La2Ir3Hg (R-3m)

This crystal was modelled from La2Rh3Zn (R-3m; itself a constructed crystal) by replacing Zn by Hg, then replacing Rh by Ir.

We optimised the atoms and lattice with plane-wave r2SCAN in our DFT code, keeping the symmetry. For comparison we relaxed it with the hybrid HSE06 (our DFT code), PBEsol (our DFT code) and the machine-learned potential PET-MAD-S 1.6.

Computing times, on virtual CPUs of a shared Intel Xeon server
Method | k-points | One run
r2SCAN (our DFT code) | 8×8×8 | 95 s on 1 CPU
r2SCAN (VASP) | 8×8×8 | not given
PBEsol (our DFT code) | 8×8×8 | 53 s on 1 CPU
OFR2 (VASP) | 8×8×8 | not given
r2SCAN+SOC (our DFT code) | 8×8×8 | 1.8 min on 2 CPUs
HSE06 (our DFT code) | 7×7×7 | 2 min on 6 CPUs
HSE12s (our DFT code) | 7×7×7 | 1.8 min on 6 CPUs
PET-MAD-S 1.6 | n/a | under 1 s on 1 CPU
One run is the wall time to compute the 6-atom cell from scratch, at fixed geometry with those k-points, plus any analysis of its bands, orbitals and charges, which differs between methods.

HSE06 tends to make a metal's bands too wide and its moments too large, so a GGA is often nearer to measurement. The density of states is a broadened average over interpolated bands, and can be 20% or more from the value at the Fermi level itself.

{"space_group": "R-3m (No. 166, hexagonal axes)", "abc_angstrom": [5.633, 5.633, 13.221], "angles": [90, 90, 120], "sites": [["Hg", "3a", 0, 0, 0], ["Ir", "9d", 0, 0.5, 0.5], ["La", "6c", 0, 0, 0.377]]}

Property | Method and value
Formation energy (eV/atom) | r2SCAN gives −0.538, HSE06 gives −0.551, PBEsol gives −0.483, PET-MAD-S 1.6 gives −0.540
Volume per atom (Å³) | r2SCAN gives 20.18, HSE06 gives 20.00, PBEsol gives 19.63, PET-MAD-S 1.6 gives 20.22
Bulk modulus (GPa) | PET-MAD-S 1.6 gives 137
Density of states within 0.4 eV of E_F (states/eV per atom) | r2SCAN gives 0.68, HSE06 gives 0.55, PBEsol gives 0.72

It has no band gap in r2SCAN. It has none in HSE06 or HSE12s either.

At 0 K, PBEsol finds no imaginary vibration at the zone centre.